Relaxed structures from a DFT study of one Hf atom on free-standing monolayer 1H-MoS2 with O in place of one S of the upper face

They can include metastable forms and reference structures, such as a clean host or a free molecule. Learned potentials proposed many of the starting structures, and made any amorphous part.

A slab (HfMo27OS53, net moment 2 μB), relaxed in r2SCAN+rVV10:
82
Lattice="14.2758 8.2421 0 -14.2758 8.2421 0 0 0 17" pbc="T T F"
S -1.565 2.786 6.545
S 6.316 5.484 6.547
S 9.484 5.476 6.533
S 7.9 8.243 6.542
S 11.038 8.21 6.513
S -6.368 10.97 6.547
S -3.188 10.962 6.542
S -1.647 13.696 6.513
S 1.631 13.736 6.545
S 4.731 2.732 6.577
S -6.359 5.486 6.562
S -3.181 5.482 6.563
S -0.003 5.476 6.579
S 3.148 5.479 6.57
S -7.957 8.229 6.571
S -4.773 8.22 6.552
S -1.596 8.225 6.555
S 1.572 8.234 6.562
S 4.732 8.241 6.552
S -0.009 10.981 6.555
S 3.157 10.989 6.563
S 6.325 10.99 6.555
S 9.505 10.985 6.556
S 4.74 13.743 6.58
S 0.037 0.021 6.661
S 1.572 2.661 6.684
S -11.185 8.273 6.684
Mo 12.602 9.159 8.033
Mo -0.043 14.576 8.033
Mo -3.179 3.649 8.116
Mo 6.332 3.656 8.111
Mo -7.937 6.398 8.128
Mo -4.768 6.395 8.117
Mo -1.598 6.402 8.121
Mo 1.572 6.412 8.128
Mo 4.742 6.411 8.111
Mo 7.906 6.403 8.095
Mo 11.069 6.391 8.08
Mo -6.353 9.143 8.111
Mo -3.188 9.139 8.106
Mo -0.015 9.15 8.113
Mo 3.154 9.158 8.117
Mo 6.32 9.154 8.107
Mo 9.482 9.153 8.102
Mo -4.778 11.887 8.094
Mo -1.609 11.877 8.102
Mo 1.571 11.907 8.116
Mo 4.746 11.899 8.122
Mo 7.917 11.896 8.113
Mo -0.008 3.669 8.161
Mo 3.176 3.674 8.153
Mo -9.506 9.156 8.153
Mo 3.173 14.643 8.161
Mo 1.547 0.893 8.366
S 9.491 5.479 9.64
S -1.586 2.681 9.672
S 4.771 2.755 9.698
S 1.606 2.852 9.738
S -6.348 5.478 9.676
S -3.181 5.477 9.676
S -0.017 5.512 9.696
S 3.17 5.52 9.687
S 6.333 5.493 9.661
S -11.002 8.207 9.738
S -7.91 8.228 9.687
S -4.768 8.228 9.668
S -1.603 8.236 9.67
S 1.57 8.247 9.676
S 4.741 8.241 9.668
S 7.899 8.231 9.656
S 11.053 8.222 9.681
S -6.352 10.98 9.661
S -3.198 10.967 9.656
S -0.016 10.978 9.664
S 3.152 10.991 9.676
S 6.331 10.978 9.671
S 9.499 10.982 9.664
S -1.629 13.703 9.681
S 4.765 13.714 9.696
S 1.528 13.77 9.672
Hf 13.566 7.832 10.232
O 0.845 0.488 10.487

A slab (HfMo27OS53, net moment 2 μB), relaxed in r2SCAN+rVV10:
82
Lattice="14.2758 8.2421 0 -14.2758 8.2421 0 0 0 17" pbc="T T F"
S -0.001 10.968 6.549
S -1.699 13.691 6.532
S 1.697 13.691 6.533
S -1.595 2.729 6.616
S 1.593 2.73 6.616
S -9.509 5.503 6.623
S -6.362 5.486 6.615
S -3.191 5.489 6.587
S -0.001 5.495 6.57
S 3.189 5.489 6.587
S 6.36 5.485 6.615
S 9.507 5.503 6.623
S -7.968 8.245 6.636
S -4.797 8.23 6.593
S -1.603 8.233 6.562
S 1.6 8.233 6.562
S 4.795 8.23 6.592
S 7.966 8.245 6.636
S -9.517 10.971 6.628
S -6.363 10.982 6.613
S -3.216 10.961 6.57
S 3.214 10.961 6.569
S 6.36 10.982 6.612
S 9.515 10.971 6.628
S -11.142 8.266 6.667
S 11.14 8.265 6.667
S -0.001 16.398 6.723
Mo -0.002 14.364 8.026
Mo -0.001 3.687 8.149
Mo -1.591 6.413 8.126
Mo 1.589 6.413 8.126
Mo -3.193 9.136 8.13
Mo -0.001 9.143 8.109
Mo 3.191 9.137 8.13
Mo -1.618 11.865 8.104
Mo 1.616 11.864 8.103
Mo -1.558 0.965 8.219
Mo 1.556 0.966 8.219
Mo -3.179 3.678 8.164
Mo 3.177 3.678 8.164
Mo -11.091 6.41 8.187
Mo -7.934 6.408 8.184
Mo -4.77 6.407 8.154
Mo 4.768 6.407 8.154
Mo 7.932 6.408 8.184
Mo 11.089 6.41 8.187
Mo -9.542 9.161 8.21
Mo -6.361 9.153 8.172
Mo 6.359 9.153 8.171
Mo 9.54 9.161 8.21
Mo -7.934 11.9 8.178
Mo -4.769 11.893 8.16
Mo 4.767 11.893 8.159
Mo 7.932 11.9 8.177
O -0.002 0.605 9.651
S -4.752 2.764 9.741
S -1.597 2.824 9.727
S 1.595 2.824 9.728
S 4.75 2.764 9.742
S -6.339 5.494 9.729
S -3.17 5.518 9.703
S -0.001 5.522 9.69
S 3.168 5.518 9.703
S 6.337 5.494 9.729
S -7.938 8.24 9.745
S -4.762 8.234 9.709
S -1.585 8.241 9.675
S 1.583 8.241 9.675
S 4.76 8.235 9.709
S 7.936 8.24 9.745
S -6.345 10.983 9.728
S -3.176 10.954 9.689
S -0.001 10.963 9.658
S 3.174 10.954 9.688
S 6.343 10.983 9.728
S -4.772 13.717 9.733
S 4.77 13.717 9.732
S -11.17 8.24 9.777
S 11.168 8.24 9.777
S -1.643 13.676 9.765
S 1.64 13.676 9.765
Hf -0.002 15.4 10.468

A slab (HfMo27OS53, net moment 2 μB), relaxed in r2SCAN+rVV10:
82
Lattice="14.2758 8.2421 0 -14.2758 8.2421 0 0 0 17" pbc="T T F"
Hf -1.593 0.936 6.071
S 0.084 16.429 7.457
S 1.609 2.741 7.74
S -1.617 2.772 7.691
S 11.083 8.261 7.705
S -1.568 13.714 7.742
S -4.79 2.766 7.791
S 4.769 2.752 7.795
S -6.355 5.503 7.816
S -3.191 5.501 7.805
S 0.003 5.51 7.783
S 3.176 5.499 7.8
S 6.343 5.5 7.808
S -11.082 8.25 7.753
S -7.931 8.245 7.809
S -4.765 8.245 7.818
S -1.593 8.24 7.81
S 1.586 8.245 7.81
S 4.753 8.245 7.818
S 7.919 8.254 7.804
S -6.348 10.987 7.809
S -3.175 10.982 7.802
S 0.001 10.976 7.797
S 3.168 10.986 7.81
S 6.331 10.992 7.816
S -4.767 13.727 7.783
S 1.587 13.711 7.756
S 4.761 13.733 7.795
Mo -12.738 9.121 9.248
Mo -1.506 0.879 9.251
Mo 0.011 3.64 9.3
Mo 3.166 3.649 9.337
Mo -9.533 9.162 9.348
Mo -1.578 11.914 9.34
Mo -3.143 14.65 9.302
Mo 0.005 14.706 9.255
Mo 3.153 14.662 9.319
Mo -6.358 3.67 9.369
Mo -3.203 3.653 9.355
Mo 6.344 3.666 9.362
Mo -7.945 6.417 9.367
Mo -4.765 6.413 9.373
Mo -1.59 6.399 9.354
Mo 1.584 6.405 9.356
Mo 4.756 6.409 9.367
Mo 7.941 6.419 9.353
Mo -6.352 9.162 9.372
Mo -3.174 9.16 9.369
Mo -0.004 9.155 9.364
Mo 3.166 9.16 9.372
Mo 6.34 9.161 9.372
Mo 9.514 9.189 9.353
Mo -4.756 11.909 9.356
Mo 1.574 11.913 9.35
Mo 4.746 11.912 9.367
O 0.002 16.481 10.292
S -1.562 2.678 10.838
S 11.183 8.256 10.836
S 1.551 2.679 10.856
S 4.741 2.745 10.907
S -9.554 5.515 10.907
S -6.359 5.501 10.928
S -3.17 5.479 10.918
S -0.003 5.454 10.891
S 3.16 5.472 10.911
S 6.355 5.501 10.916
S 9.552 5.517 10.891
S -11.182 8.25 10.869
S -4.762 8.247 10.929
S -1.588 8.23 10.918
S 1.579 8.233 10.922
S 4.754 8.24 10.928
S 7.949 8.247 10.916
S -7.957 8.25 10.92
S -6.343 11 10.921
S -3.161 11.009 10.913
S -0.007 11.003 10.91
S 3.153 11.005 10.922
S 6.332 10.996 10.928
S 9.515 10.989 10.922
S -1.547 13.796 10.861
S 1.541 13.797 10.872

A slab (HfMo27OS53, net moment 2 μB), relaxed in r2SCAN+rVV10:
82
Lattice="14.2758 8.2421 0 -14.2758 8.2421 0 0 0 17" pbc="T T F"
S 0.569 0.328 5.695
Hf 13.574 7.838 7.365
S 1.528 2.678 8.148
S -11.193 8.227 8.148
S 11.144 8.266 8.142
S -1.546 13.761 8.142
S -1.57 2.693 8.157
S 4.721 2.726 8.158
S -6.367 5.488 8.165
S -3.185 5.47 8.165
S -0.017 5.473 8.165
S 3.141 5.46 8.163
S 6.323 5.482 8.161
S 9.511 5.492 8.158
S -7.977 8.234 8.163
S -4.784 8.231 8.165
S -1.604 8.226 8.165
S 1.569 8.227 8.165
S 4.736 8.227 8.165
S 7.92 8.24 8.161
S -6.367 10.978 8.161
S -3.18 10.982 8.161
S -0.005 10.975 8.162
S 3.144 10.991 8.166
S 6.321 10.983 8.165
S 9.501 10.994 8.162
S 4.731 13.734 8.165
S 1.547 13.779 8.158
Mo 1.418 0.82 9.646
Mo -3.178 3.636 9.723
Mo -0.022 3.628 9.716
Mo 3.128 3.616 9.716
Mo 6.317 3.648 9.714
Mo -7.96 6.404 9.719
Mo -4.776 6.397 9.719
Mo -1.603 6.392 9.721
Mo 1.565 6.39 9.719
Mo 4.732 6.388 9.717
Mo 7.922 6.404 9.711
Mo 11.109 6.414 9.71
Mo -9.581 9.144 9.716
Mo -6.378 9.147 9.717
Mo -0.017 9.147 9.719
Mo 6.329 9.147 9.716
Mo -3.19 9.151 9.716
Mo 3.151 9.151 9.719
Mo 9.518 9.164 9.709
Mo -4.769 11.901 9.711
Mo -1.581 11.904 9.709
Mo 1.56 11.914 9.723
Mo 4.733 11.9 9.721
Mo 7.913 11.897 9.719
Mo 3.131 14.652 9.716
Mo -1.51 0.92 9.761
Mo 0.041 14.717 9.761
O 14.249 8.227 10.813
S 1.53 2.638 11.253
S -1.578 2.73 11.305
S 4.719 2.725 11.269
S -6.367 5.488 11.275
S -3.189 5.475 11.276
S -0.014 5.47 11.274
S 3.143 5.455 11.271
S 6.328 5.482 11.267
S 9.518 5.496 11.262
S -11.227 8.249 11.253
S -7.98 8.238 11.271
S -4.783 8.235 11.271
S -1.606 8.23 11.274
S 1.569 8.227 11.275
S 4.739 8.226 11.271
S 7.932 8.24 11.266
S 11.127 8.22 11.276
S -6.364 10.982 11.267
S -3.174 10.993 11.266
S -0.022 10.988 11.273
S 3.147 10.986 11.276
S 6.324 10.979 11.274
S 9.504 10.972 11.273
S 4.729 13.738 11.274
S -1.594 13.769 11.276
S 1.575 13.754 11.305

A slab (HfMo27OS53), relaxed in r2SCAN+rVV10:
82
Lattice="14.2758 8.2421 0 -14.2758 8.2421 0 0 0 17" pbc="T T F"
S -4.773 2.762 6.549
S -1.566 2.872 6.532
S 11.014 8.173 6.534
S 4.747 2.762 6.625
S -9.513 5.498 6.567
S -6.341 5.515 6.561
S -3.172 5.549 6.568
S 0.015 5.503 6.621
S 3.162 5.466 6.634
S 6.335 5.488 6.611
S 1.575 8.236 6.612
S 4.734 8.219 6.591
S 7.89 8.224 6.57
S -11.112 8.262 6.613
S -7.923 8.264 6.584
S -4.747 8.284 6.59
S -1.581 8.264 6.61
S -6.341 11.012 6.612
S -3.149 11.023 6.634
S -0.012 11.001 6.625
S 3.163 10.98 6.584
S 6.334 10.984 6.561
S -4.752 13.729 6.622
S 1.571 13.743 6.613
S -0.071 0.046 6.723
S 1.591 2.707 6.665
S -1.544 13.761 6.665
Mo -1.831 1.066 8.028
Mo -6.354 3.674 8.109
Mo -3.189 3.714 8.103
Mo -11.079 6.402 8.145
Mo -7.923 6.416 8.124
Mo -4.764 6.442 8.128
Mo 6.321 9.156 8.129
Mo 9.472 9.156 8.104
Mo 4.763 11.904 8.124
Mo 3.167 3.644 8.208
Mo 0.01 3.679 8.186
Mo 6.343 3.668 8.176
Mo -1.588 6.429 8.157
Mo 1.587 6.414 8.182
Mo 4.751 6.403 8.17
Mo 7.92 6.413 8.159
Mo -12.658 9.111 8.216
Mo -9.497 9.159 8.161
Mo -6.339 9.173 8.152
Mo -3.165 9.177 8.169
Mo 0.001 9.166 8.174
Mo 3.169 9.154 8.152
Mo -4.756 11.913 8.182
Mo -1.567 11.928 8.207
Mo 1.601 11.896 8.161
Mo -3.175 14.644 8.187
Mo 0.062 14.655 8.216
O -13.75 7.943 9.649
S -4.777 2.765 9.659
S -9.49 5.485 9.687
S -6.344 5.498 9.673
S -3.198 5.519 9.687
S -0.006 5.52 9.73
S 3.172 5.495 9.743
S 6.343 5.502 9.726
S 9.498 5.497 9.732
S -11.028 8.216 9.724
S -7.909 8.232 9.7
S -1.589 8.249 9.725
S 4.754 8.247 9.708
S -4.76 8.253 9.707
S 1.593 8.253 9.726
S 7.904 8.262 9.688
S -9.503 10.978 9.739
S -6.345 10.988 9.727
S -3.168 10.999 9.743
S 0.023 10.991 9.738
S 3.198 10.984 9.7
S 6.348 10.996 9.674
S 1.652 13.693 9.724
S 1.555 2.695 9.775
S -1.607 2.833 9.766
S 11.028 8.228 9.766
S -1.55 13.797 9.775
Hf -0.935 0.549 10.468

A slab (HfMo27OS53, net moment 2 μB), relaxed in r2SCAN+rVV10:
82
Lattice="14.2758 8.2421 0 -14.2758 8.2421 0 0 0 17" pbc="T T F"
S -14.139 8.187 5.972
S -1.588 2.849 6.234
S -9.476 5.488 6.24
S 11.014 8.212 6.215
S -11.029 8.253 6.203
S 1.618 13.7 6.203
S -4.747 2.79 6.29
S 1.612 2.763 6.251
S 4.789 2.766 6.279
S -6.323 5.501 6.283
S -3.156 5.513 6.306
S 0.028 5.498 6.302
S 3.188 5.5 6.299
S 6.364 5.495 6.306
S -1.569 8.24 6.31
S 1.598 8.241 6.299
S 4.761 8.235 6.297
S 7.898 8.212 6.271
S -7.891 8.257 6.271
S -4.731 8.252 6.305
S -6.316 11.002 6.302
S -3.156 10.998 6.302
S 0.004 10.985 6.278
S 3.187 10.976 6.268
S 6.361 10.988 6.276
S -4.712 13.753 6.323
S -1.607 13.757 6.274
Hf -1.456 0.844 7.67
Mo -12.667 9.112 7.702
Mo 0.061 14.694 7.707
Mo -6.358 3.678 7.842
Mo 0.035 3.657 7.838
Mo 3.189 3.651 7.835
Mo -11.081 6.413 7.763
Mo -7.918 6.423 7.822
Mo -9.494 9.159 7.813
Mo 3.184 9.163 7.85
Mo 6.348 9.159 7.842
Mo 9.493 9.187 7.794
Mo -1.56 11.927 7.835
Mo 1.605 11.914 7.811
Mo 4.766 11.911 7.818
Mo -3.173 3.701 7.865
Mo -4.742 6.419 7.861
Mo -1.566 6.407 7.868
Mo 1.606 6.415 7.862
Mo 4.771 6.408 7.86
Mo 7.95 6.411 7.862
Mo 11.125 6.46 7.881
Mo -6.325 9.165 7.852
Mo -3.149 9.169 7.864
Mo 0.019 9.166 7.854
Mo -7.911 11.906 7.855
Mo -4.735 11.911 7.865
O -14.177 8.21 8.746
S 1.599 2.648 9.344
S -11.131 8.233 9.324
S -1.479 13.818 9.337
S 1.59 13.794 9.324
S -9.527 5.514 9.356
S -6.357 5.517 9.396
S -3.158 5.512 9.431
S 0.032 5.479 9.413
S 3.186 5.475 9.41
S 6.359 5.491 9.416
S -7.932 8.246 9.388
S -1.56 8.25 9.417
S 4.769 8.247 9.41
S 7.954 8.247 9.394
S -4.744 8.253 9.415
S 1.604 8.254 9.414
S -9.508 10.973 9.39
S -6.328 10.991 9.416
S -3.133 11.013 9.414
S 0.028 11.019 9.39
S 3.178 11.016 9.384
S 6.325 11.001 9.39
S -4.74 13.746 9.416
S -1.568 2.725 9.504
S -4.781 2.836 9.479
Mo 11.07 9.292 9.829
S 11.218 7.562 11.028

A slab (HfMo27OS53), relaxed in r2SCAN+rVV10:
82
Lattice="14.2758 8.2421 0 -14.2758 8.2421 0 0 0 17" pbc="T T F"
S 11.037 7.515 6.116
Mo 11.178 9.267 7.294
S -14.245 8.227 7.532
S -4.724 2.806 7.594
S -11.058 8.25 7.635
S -1.519 13.731 7.64
S 1.62 13.719 7.636
S 1.631 2.741 7.67
S -1.569 2.802 7.652
S -9.484 5.493 7.662
S -6.326 5.508 7.682
S -3.151 5.522 7.684
S 0.039 5.519 7.688
S 3.195 5.499 7.692
S 6.353 5.497 7.682
S -1.558 8.25 7.693
S 4.777 8.244 7.695
S -7.902 8.251 7.673
S -4.733 8.254 7.686
S 1.611 8.256 7.691
S 7.946 8.251 7.708
S -9.491 10.997 7.678
S -6.327 10.991 7.676
S -3.143 10.991 7.673
S 0.027 10.99 7.679
S 3.195 10.99 7.682
S 6.349 10.984 7.687
S -4.772 13.72 7.659
Mo 11.138 6.468 9.131
Mo -6.338 3.666 9.232
Mo 0.051 3.683 9.237
Mo 3.195 3.654 9.237
Mo -11.079 6.416 9.199
Mo -7.913 6.42 9.228
Mo -4.738 6.424 9.241
Mo -1.559 6.417 9.248
Mo 1.615 6.426 9.248
Mo 7.95 6.409 9.229
Mo -12.665 9.11 9.167
Mo -9.493 9.158 9.224
Mo -6.323 9.166 9.237
Mo -3.146 9.171 9.243
Mo 0.025 9.171 9.247
Mo 3.192 9.168 9.248
Mo -7.908 11.907 9.236
Mo -4.733 11.905 9.224
Mo -1.558 11.925 9.223
Mo 1.612 11.918 9.229
Mo 4.776 11.914 9.235
Mo 0.059 14.682 9.158
Mo -3.177 3.713 9.253
Mo 4.777 6.41 9.25
Mo 6.353 9.161 9.258
Mo 9.504 9.201 9.277
Hf -1.428 0.86 9.459
O -14.114 8.171 10.305
S -4.679 13.767 10.732
S -1.561 13.824 10.714
S 1.596 2.68 10.764
S -4.751 2.783 10.802
S -9.508 5.512 10.779
S -6.338 5.495 10.789
S -3.158 5.526 10.81
S 0.043 5.501 10.804
S 3.192 5.484 10.803
S 6.375 5.491 10.796
S -11.105 8.237 10.761
S -7.916 8.247 10.789
S 4.768 8.243 10.81
S 7.92 8.214 10.82
S -4.738 8.257 10.797
S -1.561 8.255 10.803
S 1.608 8.257 10.807
S -9.495 10.983 10.79
S -6.315 11.001 10.792
S -3.14 11.017 10.789
S 0.019 11.02 10.789
S 3.189 11.01 10.797
S 6.362 11.007 10.799
S 1.597 13.777 10.763
S -1.556 2.867 10.884
S 11.034 8.193 10.851

A slab (HfMo27OS53, net moment 2 μB), relaxed in r2SCAN+rVV10:
82
Lattice="14.2758 8.2421 0 -14.2758 8.2421 0 0 0 17" pbc="T T F"
S -13.559 7.885 6.299
S 11.256 8.065 6.649
S 1.715 2.798 6.927
S -1.682 2.983 6.882
S -10.765 8.182 6.985
S 1.772 13.553 7.04
S -1.529 13.687 7.044
S 0.007 5.582 7.093
S -9.417 10.998 7.127
S -9.377 5.417 7.196
S 3.199 5.54 7.162
S -3.21 5.643 7.172
S 9.456 5.557 7.238
S -7.785 8.223 7.193
S -4.726 8.278 7.24
S -1.582 8.298 7.193
S 1.586 8.264 7.208
S 3.239 10.935 7.247
S -6.307 11.015 7.213
S -3.17 11.025 7.191
S 0.035 10.974 7.176
S -6.295 5.45 7.298
S 6.336 5.521 7.266
S 4.719 8.241 7.305
S 7.803 8.262 7.446
S 6.358 10.937 7.375
S 9.495 10.916 7.381
Hf -0.848 0.737 7.604
Mo -12.446 9.099 8.348
Mo 0.176 14.613 8.408
Mo 0.06 3.645 8.491
Mo 11.121 9.506 8.495
Mo 3.196 3.639 8.623
Mo -11.011 6.396 8.622
Mo 11.17 6.506 8.607
Mo -3.163 3.884 8.737
Mo 1.57 6.397 8.715
Mo -1.574 6.451 8.725
Mo -9.412 9.146 8.678
Mo 1.632 11.888 8.73
Mo -1.542 11.959 8.692
Mo -7.876 6.427 8.79
Mo 4.708 6.383 8.815
Mo -4.729 6.467 8.822
Mo 3.118 9.138 8.828
Mo -6.293 9.194 8.787
Mo -3.141 9.211 8.774
Mo -0.001 9.177 8.757
Mo -7.923 11.894 8.758
Mo -4.738 11.947 8.763
Mo 4.764 11.9 8.84
Mo -6.364 3.684 8.933
Mo 7.852 6.396 8.897
Mo 6.178 9.123 8.974
O -14.086 8.241 9.19
Mo 8.999 9.124 9.257
S -1.546 2.489 9.905
S 1.569 2.595 10.026
S -11.11 8.25 10.13
S -1.419 13.924 10.097
S -0.002 5.36 10.189
S -9.55 10.959 10.243
S 1.602 13.834 10.157
S 3.098 5.391 10.276
S -9.531 5.555 10.309
S 1.514 8.191 10.331
S -7.903 8.279 10.322
S -1.563 8.264 10.314
S -6.316 11.031 10.33
S 0.004 11.045 10.284
S -3.111 11.078 10.301
S -4.648 13.784 10.276
S 6.264 5.399 10.379
S -6.338 5.568 10.408
S -3.1 5.586 10.372
S 4.571 8.165 10.447
S 10.936 8.184 10.382
S -4.712 8.314 10.361
S 3.13 11.005 10.369
S -4.737 2.919 10.494
S 6.275 11.028 10.477
S 7.555 8.04 10.701

A slab (HfMo27OS53, net moment 2 μB), relaxed in r2SCAN+rVV10:
82
Lattice="14.2758 8.2421 0 -14.2758 8.2421 0 0 0 17" pbc="T T F"
S -13.796 8.295 5.364
Hf -0.337 0.952 7.217
S 11.615 8.027 7.516
S -1.647 3.036 8.011
S 1.543 2.643 8.137
S -0.006 5.585 8.235
S -6.323 5.449 8.344
S 3.162 5.485 8.27
S 6.33 5.497 8.314
S 9.489 5.54 8.28
S -3.221 5.627 8.277
S -11.051 8.186 8.25
S -7.905 8.222 8.302
S -4.764 8.273 8.32
S -1.589 8.295 8.306
S 1.584 8.264 8.312
S -9.503 10.955 8.264
S -6.343 10.998 8.289
S -3.156 11.02 8.292
S 0.032 10.997 8.322
S 3.192 10.978 8.342
S -1.456 13.721 8.253
S 1.625 13.71 8.282
S 4.794 13.697 8.322
S 4.736 8.238 8.352
S 7.879 8.245 8.412
S 9.648 10.788 8.383
S 6.369 10.948 8.385
O 0.114 16.376 8.837
Mo 11.561 9.429 9.348
Mo 0.015 3.687 9.686
Mo 11.177 6.478 9.692
Mo 3.14 3.604 9.769
Mo -3.167 3.838 9.827
Mo 1.571 6.402 9.831
Mo -1.601 6.452 9.842
Mo -12.63 9.017 9.767
Mo -9.512 9.129 9.842
Mo -7.949 11.889 9.837
Mo -4.753 11.935 9.831
Mo -1.559 11.935 9.849
Mo 0.113 14.647 9.821
Mo -7.913 6.402 9.874
Mo -4.765 6.448 9.89
Mo 4.721 6.376 9.867
Mo 7.893 6.405 9.905
Mo 3.147 9.146 9.897
Mo -6.346 9.179 9.863
Mo -3.171 9.2 9.867
Mo 0 9.173 9.874
Mo 1.611 11.911 9.89
Mo 4.772 11.89 9.906
Mo 7.959 11.879 9.93
Mo 3.197 14.633 9.856
Mo 6.278 9.125 9.966
Mo 9.26 9.096 10.124
S -1.578 2.568 11.062
S 1.521 2.62 11.27
S -0.013 5.427 11.343
S 11.142 8.236 11.31
S -4.665 13.788 11.338
S -1.525 13.858 11.323
S 4.71 2.732 11.365
S 3.123 5.404 11.372
S 6.301 5.438 11.423
S -9.502 5.497 11.435
S -6.346 5.496 11.447
S -11.124 8.219 11.407
S 1.556 8.207 11.428
S -7.931 8.25 11.418
S -4.762 8.291 11.433
S -1.591 8.267 11.421
S -6.343 11.024 11.399
S -3.17 11.049 11.406
S -0.003 11.012 11.428
S 1.606 13.77 11.44
S -4.732 2.829 11.51
S -3.157 5.561 11.455
S 4.669 8.18 11.471
S 3.17 10.983 11.458
S 6.344 10.994 11.483
S 7.741 8.119 11.636

A slab (HfMo27OS53), relaxed in r2SCAN+rVV10:
82
Lattice="14.2758 8.2421 0 -14.2758 8.2421 0 0 0 17" pbc="T T F"
S 0 0.242 5.341
Hf -0.003 1.206 7.33
S -1.619 2.751 8.443
S 1.615 2.75 8.442
S -6.357 5.496 8.544
S -3.191 5.511 8.527
S -0.001 5.509 8.516
S 3.188 5.511 8.526
S 6.355 5.496 8.544
S -11.129 8.206 8.492
S -7.945 8.237 8.543
S -1.592 8.249 8.544
S 1.59 8.249 8.544
S 7.943 8.237 8.543
S 11.128 8.207 8.492
S -9.492 10.98 8.525
S -6.339 10.983 8.548
S -3.166 10.993 8.548
S -0.001 10.991 8.544
S 3.164 10.993 8.548
S 6.337 10.983 8.548
S 9.49 10.98 8.526
S -4.752 13.726 8.542
S -1.571 13.75 8.511
S 1.569 13.75 8.511
S 4.75 13.726 8.542
S -4.768 8.248 8.551
S 4.765 8.248 8.551
O -0.002 16.422 8.886
Mo -0.001 3.642 10.036
Mo -12.737 9.113 10.03
Mo 12.735 9.114 10.03
Mo -0.001 14.708 10.036
Mo -3.186 3.652 10.053
Mo 3.183 3.652 10.052
Mo -7.947 6.406 10.1
Mo -4.765 6.408 10.097
Mo -1.589 6.401 10.082
Mo 1.587 6.401 10.082
Mo 4.763 6.408 10.097
Mo 7.945 6.406 10.099
Mo -9.555 9.151 10.078
Mo -6.36 9.154 10.105
Mo -3.174 9.161 10.105
Mo -0.001 9.157 10.1
Mo 3.172 9.161 10.105
Mo 6.358 9.154 10.105
Mo 9.553 9.151 10.078
Mo -7.93 11.9 10.095
Mo -4.754 11.903 10.104
Mo -1.575 11.923 10.093
Mo 1.573 11.923 10.093
Mo 4.752 11.903 10.104
Mo 7.928 11.9 10.095
Mo -3.148 14.652 10.081
Mo 3.147 14.652 10.081
S -4.737 2.739 11.633
S -1.554 2.675 11.584
S 1.552 2.674 11.583
S 4.734 2.74 11.632
S -3.17 5.465 11.635
S -0.001 5.455 11.618
S 3.167 5.464 11.635
S -11.202 8.239 11.627
S -7.97 8.243 11.649
S 7.968 8.243 11.649
S 11.2 8.239 11.627
S -4.736 13.741 11.65
S -1.53 13.803 11.635
S 1.527 13.803 11.634
S -6.352 5.491 11.655
S 6.35 5.491 11.654
S -4.766 8.239 11.658
S -1.587 8.229 11.652
S 1.585 8.229 11.652
S 4.764 8.239 11.658
S -6.35 10.987 11.659
S -3.158 11.002 11.658
S -0.001 10.999 11.652
S 3.156 11.002 11.659
S 6.347 10.987 11.659
S 4.734 13.741 11.65

A slab (HfMo27OS53, net moment 2 μB), relaxed in r2SCAN+rVV10:
82
Lattice="14.2758 8.2421 0 -14.2758 8.2421 0 0 0 17" pbc="T T F"
S -0.001 15.813 5.694
Hf -0.001 0.793 7.366
S -1.587 2.684 8.143
S 1.585 2.684 8.142
S -1.556 13.806 8.149
S 1.554 13.807 8.149
S -9.529 5.504 8.165
S -6.351 5.503 8.165
S -3.176 5.489 8.162
S -0.001 5.485 8.159
S 3.174 5.489 8.162
S 6.349 5.503 8.165
S 9.527 5.504 8.165
S -11.16 8.239 8.158
S -7.947 8.25 8.166
S 7.945 8.25 8.166
S 11.158 8.239 8.158
S -4.757 8.254 8.165
S -1.586 8.251 8.162
S 1.584 8.251 8.161
S 4.755 8.254 8.165
S -9.507 10.985 8.163
S -6.34 10.996 8.166
S -3.158 11.018 8.164
S -0.001 11.017 8.159
S 3.156 11.018 8.164
S 6.338 10.996 8.166
S 9.505 10.985 8.163
Mo -0.001 14.83 9.648
Mo -3.177 3.643 9.71
Mo -0.001 3.64 9.71
Mo 3.175 3.643 9.71
Mo -6.347 3.667 9.72
Mo 6.345 3.667 9.72
Mo -11.124 6.431 9.717
Mo -7.94 6.419 9.722
Mo -4.757 6.414 9.717
Mo -1.586 6.406 9.712
Mo 1.584 6.406 9.712
Mo 4.755 6.414 9.716
Mo 7.938 6.419 9.722
Mo 11.122 6.432 9.717
Mo -9.539 9.16 9.724
Mo -6.35 9.164 9.72
Mo -3.167 9.176 9.718
Mo -0.001 9.174 9.715
Mo 3.165 9.176 9.718
Mo 6.348 9.164 9.72
Mo 9.537 9.16 9.724
Mo -4.752 11.918 9.72
Mo 4.75 11.918 9.72
Mo -1.568 11.951 9.716
Mo 1.566 11.951 9.716
Mo -12.725 9.074 9.762
Mo 12.723 9.073 9.762
O -0.001 0.015 10.814
S -1.556 2.722 11.277
S 1.554 2.722 11.276
S -4.75 2.751 11.274
S 4.748 2.752 11.274
S -9.533 5.504 11.275
S -6.347 5.502 11.275
S -3.17 5.479 11.267
S -0.001 5.477 11.262
S 3.168 5.479 11.266
S 6.345 5.502 11.274
S 9.531 5.504 11.275
S -11.124 8.228 11.306
S -1.584 8.246 11.268
S 1.582 8.246 11.268
S 11.122 8.228 11.306
S -7.941 8.25 11.276
S -4.754 8.251 11.272
S 4.752 8.251 11.271
S 7.939 8.25 11.276
S -6.341 10.996 11.275
S -3.153 11.019 11.272
S -0.001 11.019 11.27
S 3.151 11.019 11.272
S 6.339 10.996 11.275
S -1.52 13.825 11.254
S 1.518 13.825 11.255
